Relaxed point defects in BeCN2 (I-42d)

Each is one defect in a periodic cell, named by the atoms that it adds and removes. Nearby atoms may have rearranged, and its site needn't be the most stable one. Unless it was free, the lattice is the bulk crystal's, which may come from another functional.

One interstitial Be atom (Be33C32N64, charge +2), loosely relaxed in r2SCAN:
129
Lattice="0 -7.4949 -6.9507 -7.4949 0 -6.9507 7.4949 0 -6.9507" pbc="T T T"
C -1.863 -7.486 -19.109
N -0.934 -6.724 -18.251
C -3.742 -7.478 -17.352
Be -1.867 -5.619 -17.374
Be 1.871 -5.627 -17.375
N -2.974 -6.555 -16.502
N 0.766 -6.56 -16.508
N -0.763 -4.684 -16.507
Be -5.619 -7.493 -15.638
Be 1.865 -7.487 -15.646
C 0.001 -5.622 -15.634
Be -1.863 -3.756 -15.646
Be 1.873 -3.747 -15.629
N -4.681 -6.392 -14.773
N -0.931 -6.391 -14.761
N 2.803 -6.38 -14.777
N -2.8 -4.864 -14.78
N 0.933 -4.853 -14.763
N -0.922 -2.642 -14.77
Be -7.474 -7.485 -13.909
Be -0.009 -7.489 -13.888
Be 3.754 -7.358 -13.913
C -1.869 -5.631 -13.899
C 1.871 -5.611 -13.899
Be -3.749 -3.887 -13.914
Be 0.013 -3.755 -13.888
C -1.763 -1.865 -13.899
N -6.389 -6.559 -13.038
N -2.64 -6.558 -13.035
N 1.117 -6.566 -13.027
N 4.865 -6.551 -13.031
N -4.861 -4.692 -13.031
N -1.116 -4.676 -13.027
N 2.643 -4.686 -13.035
N -2.64 -2.787 -13.031
N 1.108 -2.811 -13.033
N -1.076 -0.933 -13.035
Be -3.75 -5.639 -12.158
Be 0.001 -5.62 -12.154
Be 3.752 -5.606 -12.158
C -5.631 -3.76 -12.158
C 1.875 -3.748 -12.168
Be 0.021 -1.88 -12.152
C 1.873 -7.469 -12.13
C -1.873 -3.777 -12.128
Be -3.747 -1.873 -11.902
N -4.687 -6.728 -11.302
N -0.934 -6.726 -11.298
N 2.82 -6.72 -11.294
N -6.558 -4.521 -11.297
N -2.818 -4.527 -11.292
N 0.94 -4.519 -11.295
N 4.689 -4.519 -11.3
N -4.7 -3 -11.274
N -0.946 -2.979 -11.293
N 2.811 -2.983 -11.303
N 0.937 -0.766 -11.297
N -2.794 -0.747 -11.271
C 3.748 -3.757 -10.451
C -3.745 -7.486 -10.45
C 0.001 -7.489 -10.426
Be -1.868 -5.628 -10.423
Be 1.872 -5.618 -10.422
C -3.753 -3.764 -10.404
C 0.002 -3.754 -10.428
Be -5.636 -1.875 -10.398
Be -1.857 -1.874 -10.398
Be 1.859 -1.881 -10.449
C 0.001 0.001 -10.428
N -2.983 -6.559 -9.563
N 0.769 -6.558 -9.559
N -4.517 -4.689 -9.553
N -0.768 -4.684 -9.562
N 2.986 -4.683 -9.563
N -6.729 -2.814 -9.556
N -2.982 -2.814 -9.56
N 0.769 -2.811 -9.559
N 4.521 -2.811 -9.584
N -4.511 -0.936 -9.559
N -0.764 -0.937 -9.555
N 2.975 -0.938 -9.584
C 3.747 -1.875 -8.821
Be -1.853 -7.459 -8.711
C -3.747 -5.614 -8.696
C 0.001 -5.62 -8.694
C 3.749 -5.63 -8.697
Be -1.874 -3.75 -8.687
Be 1.855 -3.784 -8.711
C -7.48 -1.871 -8.695
C -3.746 -1.875 -8.681
C -0.014 -1.88 -8.693
Be -1.869 -0.001 -8.678
N -0.933 -6.389 -7.824
N -2.813 -4.851 -7.823
N 0.937 -4.856 -7.823
N 2.814 -2.665 -7.833
N -4.684 -2.641 -7.82
N -0.94 -2.646 -7.825
N -6.554 -1.105 -7.827
N -2.809 -1.106 -7.821
N 0.924 -1.106 -7.821
N 4.684 -1.085 -7.835
C -1.866 -5.611 -6.959
C 1.868 -5.634 -6.956
Be -0.019 -3.76 -6.957
C -5.618 -1.872 -6.952
C -1.875 -1.874 -6.953
Be -3.746 -0.004 -6.95
Be -3.746 -3.743 -6.949
C 1.765 -1.882 -6.95
Be 3.75 -1.875 -6.826
N -1.107 -4.686 -6.088
N -2.637 -2.812 -6.086
N 1.081 -2.816 -6.085
N 2.645 -0.962 -6.08
N -4.85 -0.938 -6.085
N -1.105 -0.937 -6.082
Be 0.001 -5.621 -5.216
C -1.871 -3.747 -5.218
Be -3.745 -1.876 -5.222
Be -0.017 -1.869 -5.203
C -5.621 -0.003 -5.222
C -1.873 0 -5.217
N -2.811 -0.766 -4.353
N -0.936 -2.979 -4.346
N 0.947 -0.769 -4.342
C -0.001 -3.749 -3.479
Be -1.859 -1.866 -3.497
N -0.767 -0.938 -2.608

One interstitial Be atom (Be33C32N64, charge +1, atomic moments summing to 0.4 μB), loosely relaxed in r2SCAN:
129
Lattice="0 -7.4949 -6.9507 -7.4949 0 -6.9507 7.4949 0 -6.9507" pbc="T T T"
C -1.86 -7.485 -19.108
N -0.932 -6.722 -18.248
C -3.742 -7.479 -17.359
Be -1.869 -5.619 -17.375
Be 1.871 -5.626 -17.375
N -2.978 -6.554 -16.503
N 0.767 -6.56 -16.506
N -0.766 -4.683 -16.507
Be 1.866 -7.49 -15.643
C -3.748 -5.63 -15.645
C 0 -5.621 -15.636
Be -1.864 -3.753 -15.643
Be 1.874 -3.748 -15.633
N -4.683 -6.396 -14.773
N -0.931 -6.391 -14.763
N 2.802 -6.38 -14.778
N -2.8 -4.864 -14.778
N 0.934 -4.853 -14.765
N -0.916 -2.643 -14.772
Be -0.01 -7.489 -13.889
Be 3.757 -7.359 -13.913
C -1.868 -5.631 -13.899
C 1.871 -5.612 -13.899
Be -3.754 -3.885 -13.913
Be 0.014 -3.755 -13.889
C -1.747 -1.862 -13.897
N -6.387 -6.562 -13.038
N -2.64 -6.56 -13.035
N 1.115 -6.564 -13.029
N 4.865 -6.55 -13.029
N -4.863 -4.694 -13.03
N -1.112 -4.679 -13.029
N 2.643 -4.684 -13.035
N -2.634 -2.79 -13.036
N 1.11 -2.811 -13.032
N -1.07 -0.93 -13.028
Be -3.749 -5.636 -12.159
Be 0.001 -5.621 -12.154
Be 3.753 -5.606 -12.158
C -5.632 -3.76 -12.158
C 1.875 -3.75 -12.166
Be 0.02 -1.881 -12.15
C 1.874 -7.466 -12.134
C -1.873 -3.779 -12.134
Be -3.747 -1.874 -11.918
N -4.684 -6.725 -11.3
N -0.934 -6.727 -11.297
N 2.819 -6.717 -11.294
N -6.561 -4.522 -11.298
N -2.817 -4.528 -11.291
N 0.937 -4.518 -11.295
N 4.688 -4.518 -11.298
N -4.697 -2.999 -11.275
N -0.944 -2.983 -11.295
N 2.811 -2.981 -11.303
N 0.938 -0.769 -11.295
N -2.796 -0.75 -11.274
C -3.745 -7.486 -10.447
C 0.002 -7.489 -10.426
Be -1.868 -5.628 -10.422
Be 1.872 -5.617 -10.422
C -3.752 -3.764 -10.408
C 0 -3.755 -10.426
C 3.746 -3.756 -10.447
Be -5.633 -1.873 -10.404
Be -1.859 -1.875 -10.405
Be 1.861 -1.881 -10.443
C 0.003 0.001 -10.428
N -2.982 -6.558 -9.563
N 0.77 -6.557 -9.56
N -4.516 -4.69 -9.554
N -0.767 -4.687 -9.56
N 2.985 -4.686 -9.563
N -6.725 -2.812 -9.557
N -2.981 -2.813 -9.56
N 0.769 -2.812 -9.559
N 4.521 -2.81 -9.583
N -4.51 -0.935 -9.56
N -0.768 -0.936 -9.558
N 2.977 -0.939 -9.582
C 3.748 -1.876 -8.813
Be -1.853 -7.46 -8.708
Be 1.876 -7.494 -8.69
C -3.746 -5.615 -8.696
C 0.001 -5.622 -8.692
Be 1.857 -3.784 -8.708
Be -1.873 -3.75 -8.689
C -7.479 -1.871 -8.695
C -3.747 -1.875 -8.683
C -0.014 -1.878 -8.696
Be -1.871 -0.001 -8.681
N -0.936 -6.386 -7.823
N -2.81 -4.851 -7.824
N 0.937 -4.855 -7.824
N 2.806 -2.671 -7.831
N -4.683 -2.644 -7.82
N -0.94 -2.644 -7.826
N -6.553 -1.104 -7.826
N -2.81 -1.106 -7.822
N 0.919 -1.107 -7.822
N 4.691 -1.078 -7.833
Be 0.02 -7.483 -6.958
C -1.866 -5.609 -6.954
C 1.867 -5.633 -6.956
Be -0.018 -3.76 -6.958
C -5.617 -1.873 -6.954
C -1.876 -1.875 -6.953
Be -3.744 -3.745 -6.95
C 1.75 -1.886 -6.946
Be -3.747 -0.005 -6.949
Be 3.749 -1.875 -6.835
N -1.102 -4.683 -6.086
N -2.64 -2.81 -6.084
N 1.074 -2.819 -6.077
N 2.638 -0.958 -6.084
N -4.854 -0.938 -6.084
N -1.106 -0.938 -6.082
Be 0.002 -5.623 -5.217
C -1.873 -3.748 -5.219
Be -3.746 -1.873 -5.219
Be -0.018 -1.869 -5.199
C -5.621 -0.002 -5.216
C -1.873 -0.001 -5.216
N -2.81 -0.766 -4.351
N -0.938 -2.983 -4.345
N 0.946 -0.767 -4.344
C 0 -3.749 -3.477
Be -1.859 -1.867 -3.493
N -0.766 -0.938 -2.609

One interstitial C atom (Be32C33N64, charge +4), loosely relaxed in r2SCAN:
129
Lattice="0 -7.4949 -6.9507 -7.4949 0 -6.9507 7.4949 0 -6.9507" pbc="T T T"
C -1.871 -7.399 -19.003
N -0.928 -6.671 -18.19
C 0.016 -7.465 -17.346
Be -1.878 -5.599 -17.345
N -2.988 -6.557 -16.486
N 0.774 -6.541 -16.492
N -0.75 -4.667 -16.502
Be 1.873 -7.474 -15.642
C -3.751 -5.641 -15.627
C 0.004 -5.613 -15.632
Be 1.874 -3.744 -15.634
N -0.943 -2.601 -14.861
N -4.679 -6.404 -14.756
N -0.932 -6.396 -14.768
N 2.825 -6.377 -14.779
N -2.803 -4.859 -14.757
N 0.928 -4.841 -14.759
Be 3.759 -7.472 -13.924
C -1.884 -5.68 -13.908
C -5.614 -5.641 -13.89
C 1.884 -5.61 -13.905
C 5.634 -5.631 -13.888
Be 0.007 -3.757 -13.89
Be 0.016 -0.025 -13.886
N -2.651 -2.591 -13.337
N -6.388 -6.571 -13.024
N -2.639 -6.582 -13.041
N 4.874 -6.575 -13.022
N 1.121 -6.548 -13.041
N -4.841 -4.689 -13.037
N -1.131 -4.716 -13.002
N 2.645 -4.685 -13.024
N 1.103 -2.822 -13.012
N -1.091 -0.947 -12.788
C -1.702 -2.14 -12.536
C -5.608 -7.485 -12.159
C 1.879 -7.486 -12.177
Be -3.775 -5.685 -12.196
Be -7.479 -5.605 -12.151
Be 3.752 -5.625 -12.162
C -5.608 -3.75 -12.174
C 1.909 -3.75 -12.16
Be 0.056 -5.682 -12.136
Be 0.202 -1.815 -12.101
C -1.794 -4.144 -11.947
N -1.253 -2.897 -11.553
N -4.679 -6.717 -11.312
N -0.912 -6.74 -11.3
N 2.81 -6.724 -11.296
N -2.845 -4.593 -11.304
N -6.538 -4.506 -11.302
N 0.921 -4.502 -11.26
N 4.69 -4.532 -11.3
N -4.627 -2.984 -11.329
N 2.813 -2.99 -11.307
N 0.974 -0.734 -11.251
N -2.832 -0.718 -11.242
C -3.746 -7.476 -10.462
C 3.748 -3.765 -10.459
C 3.72 -7.476 -10.389
Be -1.791 -5.702 -10.375
Be 1.916 -5.69 -10.387
Be -5.617 -5.611 -10.426
C -3.761 -3.743 -10.391
Be -5.6 -1.872 -10.437
Be 1.905 -1.86 -10.446
Be -1.942 -1.804 -10.326
C 0.309 -3.921 -10.17
N -2.98 -6.529 -9.586
N -4.516 -4.669 -9.556
N 2.983 -4.699 -9.558
N -6.7 -2.807 -9.585
N -2.968 -2.831 -9.551
N 0.785 -2.806 -9.585
N 4.485 -2.817 -9.611
N -0.746 -0.956 -9.563
N 2.952 -0.914 -9.613
N 0.791 -6.584 -9.546
N -0.691 -4.687 -9.53
N -4.522 -0.947 -9.541
Be -1.84 -7.455 -8.79
Be 5.564 -3.825 -8.777
C 3.672 -1.86 -8.817
C -3.74 -5.606 -8.692
Be -1.849 -3.749 -8.658
C -3.752 -1.878 -8.666
C -0.005 -1.868 -8.651
Be -5.611 -0.019 -8.663
Be -1.877 -0.002 -8.672
C 0.038 -5.69 -8.632
Be 1.94 -3.805 -8.639
N 4.674 -1.044 -8.057
N 2.806 -2.623 -7.857
N -0.932 -6.431 -7.806
N -2.786 -4.863 -7.824
N 0.95 -4.881 -7.803
N -4.685 -2.654 -7.81
N -0.92 -2.648 -7.814
N -6.584 -1.128 -7.808
N -2.803 -1.12 -7.822
N 0.939 -1.104 -7.831
C 5.437 -1.986 -7.507
Be 3.71 -3.778 -6.981
C -5.611 -1.88 -6.956
C 1.868 -1.867 -6.968
Be -3.745 -0.027 -6.952
Be -3.73 -3.753 -6.944
Be 0.008 -3.757 -6.931
C -1.866 -1.881 -6.943
Be 0.007 -0.003 -6.947
N -1.095 -4.697 -6.083
N -2.628 -2.819 -6.085
N 1.128 -2.812 -6.093
N -4.856 -0.946 -6.08
N -1.096 -0.943 -6.085
N 2.645 -0.916 -6.117
C -1.865 -3.757 -5.219
Be -3.732 -1.879 -5.226
Be 0.012 -1.881 -5.225
Be 3.657 -1.769 -5.199
C -1.865 -0.02 -5.225
N -0.925 -2.988 -4.36
N -2.806 -0.763 -4.356
N 0.967 -0.776 -4.368
C 0.015 -3.74 -3.495
Be -1.866 -1.879 -3.523
C 0.039 -0.021 -3.5
N -0.733 -0.939 -2.661
C 0.037 -1.862 -1.825

One interstitial C atom (Be32C33N64, charge +3, atomic moments summing to 0.7 μB), loosely relaxed in r2SCAN:
129
Lattice="0 -7.4949 -6.9507 -7.4949 0 -6.9507 7.4949 0 -6.9507" pbc="T T T"
C -1.863 -7.401 -18.991
N -0.927 -6.663 -18.177
C 0.017 -7.463 -17.344
Be -1.875 -5.596 -17.341
N -2.987 -6.553 -16.483
N 0.779 -6.543 -16.488
N -0.748 -4.676 -16.51
Be 1.875 -7.479 -15.642
C -3.749 -5.637 -15.625
C 0.006 -5.612 -15.634
N -0.939 -2.641 -14.892
N -4.68 -6.401 -14.755
N -0.933 -6.392 -14.769
N 2.825 -6.382 -14.776
N -2.802 -4.854 -14.763
N 0.93 -4.841 -14.759
Be 3.771 -7.487 -13.929
C -1.882 -5.666 -13.905
C -5.612 -5.642 -13.884
C 1.882 -5.614 -13.906
C 5.634 -5.635 -13.888
Be -0.004 -3.748 -13.899
Be -0.005 -0.041 -13.874
N -2.684 -2.576 -13.329
N -6.391 -6.57 -13.021
N -2.636 -6.577 -13.04
N 1.119 -6.551 -13.04
N 4.875 -6.573 -13.02
N -4.838 -4.684 -13.036
N -1.128 -4.709 -13.006
N 2.644 -4.687 -13.029
N 1.1 -2.82 -13.013
N -1.073 -0.911 -12.786
C -1.69 -2.117 -12.569
C -5.608 -7.484 -12.158
C 1.881 -7.487 -12.176
Be -3.764 -5.672 -12.189
Be 3.754 -5.627 -12.165
C 1.903 -3.753 -12.163
C -5.603 -3.746 -12.171
Be 0.048 -5.675 -12.142
Be -7.48 -5.606 -12.147
Be 0.184 -1.812 -12.104
C -1.779 -4.119 -11.938
N -1.257 -2.888 -11.543
N -4.676 -6.712 -11.313
N -0.913 -6.738 -11.298
N 2.809 -6.721 -11.295
N -2.827 -4.6 -11.278
N -6.533 -4.508 -11.302
N 0.93 -4.51 -11.263
N 4.689 -4.53 -11.302
N -4.622 -2.981 -11.328
N 2.809 -2.992 -11.312
N 0.972 -0.733 -11.254
N -2.832 -0.708 -11.236
C -3.75 -7.478 -10.46
C 3.744 -3.767 -10.459
Be 1.898 -1.861 -10.452
C 3.726 -7.472 -10.389
Be -1.806 -5.697 -10.375
Be 1.913 -5.687 -10.39
Be -5.614 -5.611 -10.423
C -3.752 -3.745 -10.393
Be -5.595 -1.873 -10.439
Be -1.939 -1.823 -10.351
C 0.296 -3.92 -10.184
N -2.982 -6.54 -9.579
N -4.513 -4.672 -9.554
N 2.979 -4.699 -9.557
N -6.694 -2.809 -9.587
N 0.784 -2.81 -9.585
N 4.479 -2.82 -9.623
N -0.75 -0.954 -9.564
N 2.943 -0.917 -9.623
N 0.791 -6.583 -9.544
N -0.693 -4.689 -9.53
N -2.97 -2.828 -9.544
N -4.521 -0.943 -9.541
Be -1.849 -7.473 -8.775
Be 5.588 -3.803 -8.773
C 3.677 -1.852 -8.822
C -3.74 -5.613 -8.69
Be -5.619 -3.744 -8.683
Be -1.85 -3.749 -8.66
C -3.753 -1.878 -8.668
C -0.007 -1.868 -8.657
Be -5.612 -0.02 -8.66
Be -1.876 -0.002 -8.674
C 0.035 -5.689 -8.631
Be 1.934 -3.8 -8.643
N 4.66 -1.066 -8.063
N 2.8 -2.625 -7.865
N -0.933 -6.433 -7.807
N -2.787 -4.864 -7.824
N 0.951 -4.882 -7.801
N -4.685 -2.651 -7.807
N -0.919 -2.649 -7.813
N -6.577 -1.123 -7.81
N -2.804 -1.118 -7.819
N 0.936 -1.104 -7.83
C 5.403 -2.047 -7.503
Be 3.717 -3.766 -6.982
C -5.616 -1.876 -6.956
C 1.872 -1.867 -6.97
Be -3.732 -3.753 -6.945
Be 0.012 -3.759 -6.931
C -1.866 -1.881 -6.943
Be -3.745 -0.021 -6.949
Be 0.005 -0.001 -6.949
N -1.093 -4.698 -6.084
N -2.628 -2.82 -6.084
N 1.129 -2.811 -6.093
N -4.855 -0.946 -6.078
N -1.095 -0.943 -6.084
N 2.644 -0.916 -6.115
C -1.862 -3.759 -5.218
Be -3.734 -1.879 -5.223
Be 0.014 -1.881 -5.221
Be 3.687 -1.775 -5.22
C -1.864 -0.016 -5.222
N -0.924 -2.988 -4.357
N -2.806 -0.763 -4.356
N 0.965 -0.775 -4.365
C 0.02 -3.745 -3.492
Be -1.867 -1.88 -3.513
C 0.035 -0.021 -3.493
N -0.733 -0.942 -2.654
C 0.031 -1.874 -1.809

N in place of one Be atom (Be31C32N65, charge +1), loosely relaxed in r2SCAN:
128
Lattice="0 -7.4949 -6.9507 -7.4949 0 -6.9507 7.4949 0 -6.9507" pbc="T T T"
N -0.95 -6.686 -18.193
Be 1.867 -5.629 -17.378
C 0 -3.748 -17.373
C -0.01 -7.489 -17.349
Be -1.89 -5.597 -17.327
N -2.988 -6.557 -16.488
N 0.769 -6.562 -16.499
N -0.767 -4.68 -16.493
C 0.001 -5.622 -15.629
C 3.747 -5.625 -15.641
Be -1.874 -3.753 -15.634
N -4.716 -6.401 -14.769
N -0.936 -6.392 -14.763
N 2.819 -6.393 -14.768
N -2.82 -4.851 -14.757
N 0.947 -4.857 -14.773
N -0.91 -2.639 -14.78
Be 3.745 -7.49 -13.882
C -1.875 -5.625 -13.899
C 1.879 -5.623 -13.898
Be 0.013 -3.761 -13.905
Be 3.758 -3.752 -13.888
Be -3.751 -3.745 -13.894
C 5.561 -5.568 -13.838
N 7.246 -7.201 -13.735
N -2.582 -2.75 -13.05
N -0.994 -0.732 -13.059
N -2.645 -6.564 -13.036
N 1.109 -6.559 -13.031
N -6.539 -6.545 -13.032
N 4.823 -6.525 -12.989
N -4.904 -4.726 -13.048
N -1.1 -4.685 -13.04
N 2.645 -4.689 -13.023
N 1.111 -2.829 -13.044
C 1.872 -7.494 -12.155
Be -3.764 -5.639 -12.184
Be 0.002 -5.626 -12.164
C 1.873 -3.753 -12.163
C -1.851 -3.74 -12.182
Be 0.044 -1.869 -12.186
Be 3.736 -1.873 -12.162
C 1.831 -0.077 -12.164
C 5.611 -7.413 -12.106
Be 3.72 -5.605 -12.124
Be 7.446 -5.569 -12.1
C 5.606 -3.723 -12.136
N -4.726 -6.737 -11.328
N -0.939 -6.729 -11.3
N 2.807 -6.731 -11.278
N -6.564 -4.518 -11.294
N -2.807 -4.515 -11.33
N 0.935 -4.523 -11.288
N 4.675 -4.505 -11.271
N -4.672 -2.988 -11.326
N -0.926 -2.964 -11.316
N 2.802 -2.975 -11.289
N -2.784 -0.756 -11.301
N 0.92 -0.789 -11.279
Be -1.878 -5.626 -10.448
Be 1.879 -5.623 -10.415
C -3.737 -3.754 -10.448
C 0.008 -3.745 -10.432
C 3.741 -3.739 -10.415
Be -5.612 -1.885 -10.431
Be -1.865 -1.872 -10.426
Be 1.87 -1.885 -10.41
Be 5.629 -1.867 -10.409
C -3.745 -0.003 -10.412
C 3.739 -0.011 -10.435
N -2.976 -6.558 -9.562
N -4.504 -4.699 -9.579
N -6.716 -2.841 -9.586
N -2.961 -2.823 -9.58
N 0.76 -2.815 -9.55
N -4.496 -0.952 -9.572
N 2.973 -0.936 -9.555
N 0.769 -6.568 -9.542
N -0.778 -4.708 -9.55
N 2.971 -4.68 -9.545
N 4.512 -2.806 -9.546
N -0.774 -0.936 -9.546
C 0.044 -5.621 -8.72
C 3.733 -5.622 -8.679
Be -5.603 -3.764 -8.704
Be -1.872 -3.748 -8.687
Be 1.875 -3.731 -8.69
C -7.429 -1.883 -8.69
C -3.732 -1.897 -8.695
C -0.007 -1.873 -8.679
C 3.742 -1.874 -8.691
Be -5.628 -0.052 -8.679
Be -1.879 -0.001 -8.67
Be 1.872 0.001 -8.677
Be 5.617 -0.026 -8.702
N -6.441 -1.233 -7.915
N -2.806 -4.852 -7.817
N 0.914 -4.849 -7.84
N -4.629 -2.698 -7.829
N -0.944 -2.645 -7.816
N 2.811 -2.64 -7.808
N -2.816 -1.112 -7.818
N 0.934 -1.105 -7.815
N 4.697 -1.097 -7.827
N -0.975 -6.4 -7.685
C 1.836 -5.615 -7.011
C -5.614 -1.923 -7.004
C 5.647 -1.891 -7.044
Be -0.021 -3.732 -6.942
C -1.882 -1.872 -6.944
C 1.868 -1.87 -6.944
Be -3.764 -0.009 -6.946
Be -0.002 -0.001 -6.94
N -1.132 -4.66 -6.054
N -2.649 -2.805 -6.07
N 1.098 -2.814 -6.083
N -4.883 -0.947 -6.098
N -1.109 -0.941 -6.078
N 2.641 -0.935 -6.078
C 1.856 -3.755 -5.218
Be -0.003 -1.871 -5.202
Be 3.762 -1.856 -5.222
C -1.877 -0.005 -5.215
N -0.942 -2.971 -4.332
N -2.818 -0.772 -4.343
N 0.939 -0.77 -4.339
C -0.002 -0.004 -3.476
N -0.745 -0.928 -2.593

N in place of one Be atom (Be31C32N65, charge +3), loosely relaxed in r2SCAN:
128
Lattice="0 -7.4949 -6.9507 -7.4949 0 -6.9507 7.4949 0 -6.9507" pbc="T T T"
N -0.934 -6.689 -18.202
Be 1.866 -5.619 -17.352
C -0.005 -7.49 -17.33
Be -1.886 -5.592 -17.333
N -2.981 -6.553 -16.498
N 0.766 -6.556 -16.489
N -0.764 -4.672 -16.496
Be -1.878 -7.491 -15.618
C -0.002 -5.619 -15.622
C 3.743 -5.636 -15.63
Be 1.867 -3.754 -15.638
N -4.706 -6.391 -14.774
N -0.941 -6.385 -14.763
N 2.819 -6.395 -14.758
N 0.94 -4.85 -14.767
N -2.819 -4.848 -14.764
N -0.922 -2.633 -14.79
Be -3.748 -7.485 -13.886
N 7.425 -7.419 -13.86
C -1.875 -5.62 -13.9
C 1.874 -5.621 -13.899
Be 0.008 -3.762 -13.901
Be 3.743 -3.745 -13.879
C 5.557 -5.599 -13.798
C 1.883 -1.88 -13.84
N -6.524 -6.594 -13.052
N -2.588 -2.756 -13.051
N -0.973 -0.821 -13.066
N -2.645 -6.554 -13.032
N 1.11 -6.555 -13.036
N 4.848 -6.551 -12.994
N -4.909 -4.732 -13.045
N -1.105 -4.677 -13.038
N 2.643 -4.678 -13.03
N 1.1 -2.804 -13.024
C 1.872 -7.493 -12.171
Be -3.76 -5.633 -12.173
Be 0.001 -5.623 -12.172
C -1.857 -3.745 -12.171
C 5.634 -7.401 -12.099
Be 3.718 -5.601 -12.131
Be 7.445 -5.567 -12.095
C 1.877 -3.751 -12.149
C 5.605 -3.729 -12.143
Be 0.036 -1.899 -12.116
Be 3.754 -1.879 -12.145
C 1.848 -0.078 -12.108
N -4.729 -6.727 -11.309
N -0.94 -6.727 -11.306
N 2.816 -6.73 -11.296
N -6.561 -4.511 -11.285
N -2.814 -4.51 -11.315
N 0.935 -4.518 -11.295
N 4.68 -4.51 -11.284
N -4.677 -2.985 -11.319
N -0.939 -2.977 -11.29
N 2.805 -2.974 -11.288
N -2.766 -0.759 -11.311
N 0.923 -0.789 -11.257
C 3.758 -7.481 -10.429
Be -1.879 -5.627 -10.445
Be 1.893 -5.612 -10.445
C 0.008 -3.752 -10.422
C -3.746 -3.747 -10.431
C 3.742 -3.743 -10.42
C 7.481 -3.737 -10.422
Be -1.868 -1.873 -10.403
Be 1.874 -1.893 -10.391
Be 5.602 -1.874 -10.44
C 3.735 -0.011 -10.427
N -2.984 -6.557 -9.56
N 0.788 -6.569 -9.575
N 2.977 -4.683 -9.555
N -6.72 -2.791 -9.561
N 4.511 -2.807 -9.555
N -4.504 -0.938 -9.576
N 2.972 -0.937 -9.55
N -4.506 -4.685 -9.548
N -0.769 -4.725 -9.541
N -2.982 -2.815 -9.547
N 0.758 -2.82 -9.547
N -0.773 -0.933 -9.539
Be 1.915 -7.468 -8.737
C 0.079 -5.63 -8.742
C 3.747 -5.614 -8.69
Be -1.863 -3.753 -8.675
Be 5.608 -3.764 -8.698
Be 1.882 -3.726 -8.699
C -3.747 -1.862 -8.688
C -0.006 -1.873 -8.674
C 3.733 -1.88 -8.696
Be 1.868 -0.002 -8.668
Be 5.587 -0.04 -8.729
N -2.77 -4.892 -7.807
N 0.924 -4.856 -7.849
N -4.725 -2.61 -7.822
N -0.946 -2.642 -7.815
N 2.812 -2.645 -7.812
N -6.541 -1.084 -7.848
N -2.829 -1.101 -7.811
N 0.933 -1.111 -7.811
N 4.694 -1.107 -7.83
N -0.875 -6.52 -7.744
C 5.614 -1.918 -7.052
C 1.861 -5.586 -7.032
Be -0.019 -3.734 -6.954
Be 3.741 -3.749 -6.948
C -1.883 -1.869 -6.949
C 1.868 -1.875 -6.948
Be -0.004 0.001 -6.944
Be 3.735 -0.009 -6.934
N -1.12 -4.688 -6.065
N -2.652 -2.81 -6.081
N 1.097 -2.82 -6.089
N -4.881 -0.93 -6.062
N -1.117 -0.939 -6.084
N 2.639 -0.939 -6.081
C 1.854 -3.748 -5.219
Be -0.007 -1.87 -5.222
Be 3.759 -1.857 -5.224
C -1.879 -0.001 -5.22
N 0.936 -0.768 -4.355
N -0.944 -2.97 -4.343
N -2.825 -0.764 -4.347
Be 1.883 -1.873 -3.504
C 0 0 -3.51
N -0.775 -0.927 -2.624
C -0.042 -1.872 -1.788
